Hexagonal Fe3AlGe2 from first principles

Fe3AlGe2 was derived from Fe3GaGe2 (P6/mmm; itself a constructed crystal) by replacing Ga by Al.

The geometry is from PBEsol (VASP, 500 eV cutoff) under symmetry constraints. Values from the machine-learned potential PET-OMat-S follow a separate relaxation.

Computing times, on virtual CPUs of a shared Intel Xeon server
Method | k-points | One run
PBEsol (VASP) | 9×9×10 | not given
rMS-RPBEl (VASP) | 9×9×10 | not given
r2SCAN (GPAW) | 9×9×10 | 3.8 min on 8 CPUs
PET-OMat-S | n/a | under 1 s on 1 CPU
PBEsol+DMFT (w2dynamics) | 14×14×14 | not given
One run is the wall time to compute the 6-atom cell from scratch, at fixed geometry with those k-points, plus any analysis of its bands, orbitals and charges, which differs between methods. DMFT's k-points and times are for primitive cells, which can have fewer atoms, and one run covers its bands and all the iterations of its loop.

The anisotropy is the energy with the spins across an axis, as a mean over such directions, less that with them along it. Here that axis is the crystal's main axis of symmetry. It is the spin-orbit part alone, with no dipolar or shape energy, for a perfectly ordered crystal at 0 K, from the magnetic force theorem on a finer k-mesh than the one listed (in the first method, 15×15×17). In tests on 17 metals, PBEsol gave the measured sign for 16, but came within a factor of two for only 10. Bulk Fe3AlGe2 was computed with parallel spins. At its relaxed geometry under PBEsol, the lower of two antiparallel starts ends within 15 meV per magnetic atom, so the true order is left open.

The crystal is hexagonal (P6/mmm). Its primitive cell in extended XYZ format, in Å:
6
Lattice="4.9507 0 0 -2.4754 4.2875 0 0 0 3.925" pbc="T T T"
Fe 2.475 0 0
Fe 1.238 2.144 0
Fe -1.238 2.144 0
Al 0 0 0
Ge 0 2.858 1.963
Ge 2.475 1.429 1.963

Property | PBEsol | PET-OMat-S
Formation energy (eV/atom) | −0.232 | −0.183
Spin moment per atom (μB) | 0.69 | n/a
Volume per atom (Å³) | 13.89 | 14.39
Magnetocrystalline anisotropy (positive for an easy axis), in meV/atom | 0.083 | n/a

It has no band gap in PBEsol, and the states at the Fermi level are mainly Fe d. With levels on about a quarter more k-points along each axis than its usual fine mesh, PBEsol gives a magnetocrystalline anisotropy (positive for an easy axis) of 0.071 meV/atom. r2SCAN in the program GPAW disagrees on the spin moment per atom, giving 0.99 μB. Dynamical mean-field theory (PBEsol+DMFT in w2dynamics; U = 6.6 eV and J = 0.82 eV on Fe d) describes the paramagnet at 600 K. Such results depend on U and J. The paramagnet is a metal whose quasiparticles are damped, so its mass enhancement is rough. It has a mass enhancement of 2.7 and unscreened d moments of up to 1.1 μB.

At 0 K, PET-OMat-S finds no imaginary vibration in a supercell of 48 atoms.